Relaxed structures: Pnma Sr2Sn(001) on F-43m GaP(100)

2 cells of Sr2Sn(001) on 6 of GaP(100), with [010] along [001]; the film is strained by +1.6% and −2.8% in the plane and +0.5% along its normal. The learned potential PET-MAD placed the film on the substrate, for up to three pairs of terminations. DFT then relaxed up to 6 Å on each side of the interface, with the rest of the substrate held and the rest of the film rigid, and the same atoms of each slab alone.

The strained slab of Pnma Sr2Sn(001) alone (20 Sn and 40 Sr atoms), relaxed in r2SCAN+rVV10:
60
Lattice="3.8427 3.8427 0 -11.5282 11.5282 0 0 0 38.4" pbc="T T F"
Sr 1.715 5.816 7.387
Sr -4.049 11.58 7.387
Sn 0.981 2.708 8.155
Sr -2.432 6.12 8.219
Sn -4.784 8.472 8.155
Sr -8.196 11.884 8.219
Sr 3.555 3.976 9.875
Sr -2.209 9.74 9.875
Sn 0.15 7.38 10.056
Sn -5.614 13.145 10.056
Sr -0.296 3.984 10.961
Sr -6.061 9.748 10.961
Sr -3.163 6.852 12.275
Sr -8.927 12.616 12.275
Sn 2.984 4.551 13.08
Sn -2.781 10.315 13.08
Sr 0.601 6.933 13.384
Sr -5.164 12.697 13.384
Sr 0.531 3.161 14.889
Sr -5.233 8.925 14.889
Sn -1.852 5.544 15.194
Sn -7.616 11.308 15.194
Sr -1.472 9.002 16.003
Sr -7.236 14.766 16.003
Sr 1.414 6.119 17.336
Sr -4.35 11.883 17.336
Sn 1.034 2.657 18.141
Sn -4.731 8.421 18.141
Sr -2.348 6.043 18.446
Sr -8.112 11.807 18.446
Sr 3.485 4.05 19.955
Sr -2.279 9.814 19.955
Sn 0.105 7.433 20.257
Sn -5.659 13.197 20.257
Sr -0.278 3.97 21.063
Sr -6.042 9.735 21.063
Sr -3.163 6.852 22.402
Sr -8.927 12.616 22.402
Sn 2.984 4.551 23.208
Sn -2.781 10.315 23.208
Sr 0.601 6.933 23.512
Sr -5.164 12.697 23.512
Sr 0.531 3.161 25.017
Sr -5.233 8.925 25.017
Sn -1.852 5.544 25.321
Sn -7.616 11.308 25.321
Sr -1.472 9.002 26.13
Sr -7.236 14.766 26.13
Sr 1.44 6.095 27.433
Sr -4.324 11.859 27.433
Sn 1 2.695 28.33
Sn -4.764 8.459 28.33
Sr -2.425 6.114 28.539
Sr -8.189 11.878 28.539
Sr 3.576 3.957 30.224
Sn 0.153 7.381 30.222
Sr -2.188 9.721 30.224
Sn -5.611 13.145 30.222
Sr -0.561 4.254 31.014
Sr -6.325 10.018 31.014

The interface (42 Ga, 42 P, 20 Sn and 40 Sr atoms), relaxed in r2SCAN+rVV10:
144
Lattice="3.8427 3.8427 0 -11.5282 11.5282 0 0 0 57.6" pbc="T T F"
P -1.919 3.831 6.683
P -5.761 7.674 6.683
P -9.604 11.517 6.683
Ga -3.376 3.841 8.376
Ga -0.467 3.842 8.38
Ga -7.219 7.684 8.376
Ga -4.31 7.685 8.38
Ga -11.062 11.527 8.376
Ga -8.153 11.527 8.38
P 0.002 1.92 9.658
P -3.841 5.763 9.658
P 0 5.765 9.658
P -7.683 9.605 9.658
P -3.843 9.608 9.658
P -7.686 13.45 9.658
Ga 1.923 1.947 11.038
Ga 1.922 5.737 11.036
Ga -1.92 5.79 11.038
Ga -5.763 9.632 11.038
Ga -1.92 9.58 11.036
Ga -5.763 13.422 11.036
P -1.922 3.842 12.38
P 1.921 3.842 12.407
P -5.765 7.684 12.38
P -1.922 7.685 12.407
P -9.608 11.527 12.38
P -5.765 11.527 12.407
Ga 0 0 13.747
Ga -3.843 3.843 13.747
Ga 0 3.843 13.747
Ga -7.685 7.685 13.747
Ga -3.843 7.685 13.747
Ga -7.685 11.528 13.747
P 0 1.921 15.105
P -3.843 5.764 15.105
P 0 5.764 15.105
P -7.685 9.607 15.105
P -3.843 9.607 15.105
P -7.685 13.45 15.105
Ga -1.921 1.921 16.464
Ga 1.921 1.921 16.464
Ga -5.764 5.764 16.464
Ga -1.921 5.764 16.464
Ga -9.607 9.607 16.464
Ga -5.764 9.607 16.464
P -1.921 3.843 17.822
P 1.921 3.843 17.822
P -5.764 7.685 17.822
P -1.921 7.685 17.822
P -9.607 11.528 17.822
P -5.764 11.528 17.822
Ga 0 0 19.181
Ga -3.843 3.843 19.181
Ga 0 3.843 19.181
Ga -7.685 7.685 19.181
Ga -3.843 7.685 19.181
Ga -7.685 11.528 19.181
P 0.079 1.923 20.483
P -3.927 5.763 20.539
P -0.014 5.766 20.51
P -7.677 9.61 20.604
P -3.88 9.607 20.561
P -7.632 13.451 20.556
Ga -1.855 1.926 21.749
Ga -1.985 5.744 21.823
Ga -9.553 13.479 21.888
Ga -9.59 9.603 22.007
Ga -5.751 9.64 22.002
Ga -2.005 9.58 21.961
P -1.863 3.796 23.096
P 1.928 3.93 23.208
P -1.951 7.597 23.283
P -9.63 11.616 23.322
P -5.758 7.669 23.397
P -5.822 11.532 23.444
Ga -0.059 0.779 24.426
Ga 0.107 7.116 24.407
Ga -0.009 4.359 24.49
Ga -3.832 6.876 24.521
Ga -7.679 8.076 24.702
Ga -7.838 12.242 24.777
P -3.479 5.088 25.925
P -8.193 9.924 26.009
P 0.257 2.484 26.08
Sr -6.146 11.689 27.15
Sr -0.82 5.83 27.283
Sn -6.712 8.361 27.547
Sr -10.121 11.692 27.71
Sn -1.315 2.463 28.12
Sr -4.713 6.005 28.299
Sr 1.499 3.618 29.646
Sr -4.457 9.715 29.71
Sn -7.614 12.902 29.931
Sn -2.159 7.327 30.115
Sr -2.413 3.785 30.836
Sr -8.196 9.618 30.81
Sr 0.514 0.86 32.153
Sr -5.25 6.624 32.153
Sn 0.897 4.323 32.959
Sn -4.867 10.087 32.959
Sr -1.486 6.705 33.262
Sr -7.25 12.469 33.262
Sr -1.556 2.933 34.767
Sr -7.32 8.697 34.767
Sn -3.939 5.316 35.072
Sn -9.703 11.08 35.072
Sr 2.205 3.01 35.881
Sr -3.559 8.774 35.881
Sr -0.673 5.891 37.215
Sr -6.437 11.655 37.215
Sn -1.053 2.429 38.019
Sn -6.817 8.194 38.019
Sr -4.435 5.815 38.324
Sr -10.199 11.579 38.324
Sr 1.398 3.822 39.833
Sr -4.366 9.586 39.833
Sn -1.982 7.205 40.135
Sn -7.746 12.97 40.135
Sr -2.365 3.743 40.942
Sr -8.129 9.507 40.942
Sr 0.514 0.86 42.281
Sr -5.25 6.624 42.281
Sn 0.897 4.323 43.086
Sn -4.867 10.087 43.086
Sr -1.486 6.705 43.39
Sr -7.25 12.469 43.39
Sr -1.556 2.933 44.895
Sr -7.32 8.697 44.895
Sn -3.939 5.316 45.199
Sn -9.703 11.08 45.199
Sr 2.205 3.01 46.008
Sr -3.559 8.774 46.008
Sr -0.647 5.867 47.312
Sr -6.411 11.631 47.312
Sn -1.086 2.467 48.208
Sn -6.851 8.231 48.208
Sr -4.512 5.886 48.417
Sr -10.276 11.65 48.417
Sr 1.489 3.729 50.102
Sn -1.934 7.153 50.1
Sr -4.275 9.493 50.102
Sn -7.698 12.917 50.1
Sr -2.647 4.026 50.892
Sr -8.411 9.79 50.892
